Relaxed structures from a DFT study of atomic S adsorbed on bare Mo(110)

They can include metastable forms and reference structures, such as a clean host or a free molecule. Learned potentials proposed many of the starting structures, and made any amorphous part.

A slab (Mo64S), relaxed in rev-vdW-DF2 with the first 32 atoms held:
65
Lattice="10.9054 0 0 -3.6351 10.2817 0 0 0 24.0312" pbc="T T F"
Mo 0.909 1.286 5.007
Mo 3.635 1.286 5.007
Mo 6.361 1.286 5.007
Mo 9.088 1.286 5.007
Mo 0 3.856 5.007
Mo 2.727 3.856 5.007
Mo 5.453 3.856 5.007
Mo 8.179 3.856 5.007
Mo -0.909 6.426 5.007
Mo 1.817 6.426 5.007
Mo 4.544 6.426 5.007
Mo 7.27 6.426 5.007
Mo -1.817 8.997 5.007
Mo 0.909 8.997 5.007
Mo 3.635 8.997 5.007
Mo 6.361 8.997 5.007
Mo 0 0 7.232
Mo 2.727 0 7.232
Mo 5.453 0 7.232
Mo 8.179 0 7.232
Mo -0.909 2.57 7.232
Mo 1.817 2.57 7.232
Mo 4.544 2.57 7.232
Mo 7.27 2.57 7.232
Mo -1.817 5.141 7.232
Mo 0.909 5.141 7.232
Mo 3.635 5.141 7.232
Mo 6.361 5.141 7.232
Mo -2.727 7.711 7.232
Mo 0 7.711 7.232
Mo 2.727 7.711 7.232
Mo 5.453 7.711 7.232
Mo 3.614 1.256 9.422
Mo 7.291 6.455 9.422
Mo 0.9 1.287 9.466
Mo 6.353 1.291 9.479
Mo 9.07 1.298 9.475
Mo 2.736 3.849 9.479
Mo 0 3.855 9.463
Mo 5.453 3.856 9.46
Mo 8.171 3.862 9.479
Mo -0.9 6.424 9.466
Mo 1.835 6.413 9.475
Mo 4.554 6.42 9.479
Mo -1.817 8.997 9.463
Mo 0.913 8.988 9.466
Mo 3.635 8.997 9.464
Mo 6.358 9.004 9.466
Mo 8.152 0.019 11.601
Mo 10.903 0.002 11.598
Mo 4.485 2.487 11.607
Mo 1.804 2.561 11.596
Mo 9.97 2.589 11.601
Mo -1.803 5.149 11.596
Mo 0.936 5.121 11.601
Mo 6.419 5.224 11.607
Mo -2.724 7.717 11.587
Mo 0.004 7.709 11.598
Mo 2.752 7.693 11.601
Mo 5.458 7.726 11.596
Mo -0.912 10.277 11.587
Mo 1.813 10.265 11.596
Mo 7.254 2.581 11.678
Mo 3.65 5.13 11.678
S 5.454 3.854 13.317

A slab (Mo64S), relaxed in vdW-DF2 with the first 32 atoms held:
65
Lattice="11.1831 0 0 -3.7277 10.5435 0 0 0 24.6432" pbc="T T F"
Mo 0.932 1.318 5.134
Mo 3.727 1.318 5.134
Mo 6.523 1.318 5.134
Mo 9.319 1.318 5.134
Mo 0 3.954 5.134
Mo 2.796 3.954 5.134
Mo 5.592 3.954 5.134
Mo 8.387 3.954 5.134
Mo -0.932 6.59 5.134
Mo 1.864 6.59 5.134
Mo 4.66 6.59 5.134
Mo 7.456 6.59 5.134
Mo -1.864 9.226 5.134
Mo 0.932 9.226 5.134
Mo 3.727 9.226 5.134
Mo 6.523 9.226 5.134
Mo 0 0 7.417
Mo 2.796 0 7.417
Mo 5.592 0 7.417
Mo 8.387 0 7.417
Mo -0.932 2.636 7.417
Mo 1.864 2.636 7.417
Mo 4.66 2.636 7.417
Mo 7.456 2.636 7.417
Mo -1.864 5.272 7.417
Mo 0.932 5.272 7.417
Mo 3.727 5.272 7.417
Mo 6.523 5.272 7.417
Mo -2.796 7.907 7.417
Mo 0 7.907 7.417
Mo 2.796 7.907 7.417
Mo 5.592 7.907 7.417
Mo 0.924 1.319 9.712
Mo 3.707 1.289 9.666
Mo 6.513 1.325 9.725
Mo 9.302 1.33 9.717
Mo 2.807 3.946 9.725
Mo 0 3.953 9.708
Mo 5.592 3.954 9.71
Mo 8.377 3.961 9.725
Mo -0.924 6.588 9.712
Mo 1.881 6.577 9.717
Mo 4.671 6.582 9.725
Mo 7.476 6.618 9.666
Mo -1.864 9.226 9.708
Mo 0.935 9.218 9.712
Mo 3.727 9.226 9.709
Mo 6.52 9.233 9.712
Mo 8.357 0.023 11.897
Mo 11.18 0.002 11.895
Mo 4.597 2.548 11.922
Mo 1.859 2.621 11.891
Mo 10.22 2.656 11.897
Mo 0.964 5.25 11.897
Mo -1.858 5.285 11.891
Mo 6.584 5.36 11.922
Mo -2.792 7.915 11.885
Mo 0.004 7.905 11.895
Mo 2.824 7.885 11.897
Mo 5.605 7.916 11.891
Mo -0.937 10.537 11.885
Mo 1.851 10.534 11.891
Mo 7.461 2.631 11.971
Mo 3.721 5.276 11.971
S 5.593 3.952 13.667

A slab (Mo64S), relaxed in RPBE with the first 32 atoms held:
65
Lattice="10.9969 0 0 -3.6656 10.3679 0 0 0 24.2328" pbc="T T F"
Mo 0.917 1.297 5.049
Mo 3.665 1.297 5.049
Mo 6.415 1.297 5.049
Mo 9.164 1.297 5.049
Mo 0 3.888 5.049
Mo 2.749 3.888 5.049
Mo 5.499 3.888 5.049
Mo 8.247 3.888 5.049
Mo -0.917 6.48 5.049
Mo 1.833 6.48 5.049
Mo 4.582 6.48 5.049
Mo 7.331 6.48 5.049
Mo -1.833 9.072 5.049
Mo 0.917 9.072 5.049
Mo 3.665 9.072 5.049
Mo 6.415 9.072 5.049
Mo 0 0 7.293
Mo 2.749 0 7.293
Mo 5.499 0 7.293
Mo 8.247 0 7.293
Mo -0.917 2.592 7.293
Mo 1.833 2.592 7.293
Mo 4.582 2.592 7.293
Mo 7.331 2.592 7.293
Mo -1.833 5.184 7.293
Mo 0.917 5.184 7.293
Mo 3.665 5.184 7.293
Mo 6.415 5.184 7.293
Mo -2.749 7.776 7.293
Mo 0 7.776 7.293
Mo 2.749 7.776 7.293
Mo 5.499 7.776 7.293
Mo 0.907 1.297 9.55
Mo 3.645 1.266 9.505
Mo 0 3.887 9.547
Mo 5.499 3.888 9.544
Mo -0.908 6.479 9.55
Mo 7.352 6.51 9.505
Mo -1.833 9.072 9.546
Mo 0.92 9.063 9.55
Mo 3.665 9.072 9.548
Mo 6.411 9.08 9.55
Mo 6.405 1.302 9.563
Mo 9.145 1.309 9.559
Mo 2.759 3.881 9.563
Mo 8.239 3.895 9.563
Mo 1.852 6.466 9.559
Mo 4.593 6.473 9.563
Mo 8.22 0.02 11.694
Mo 10.994 0.002 11.692
Mo 4.526 2.512 11.708
Mo 1.822 2.582 11.69
Mo 10.053 2.611 11.694
Mo -1.821 5.192 11.69
Mo 0.945 5.164 11.694
Mo 6.47 5.263 11.708
Mo -2.747 7.781 11.68
Mo 0.003 7.774 11.692
Mo 2.775 7.756 11.694
Mo 5.505 7.789 11.69
Mo -0.92 10.364 11.68
Mo 1.827 10.354 11.69
Mo 7.314 2.603 11.775
Mo 3.681 5.172 11.775
S 5.5 3.886 13.43
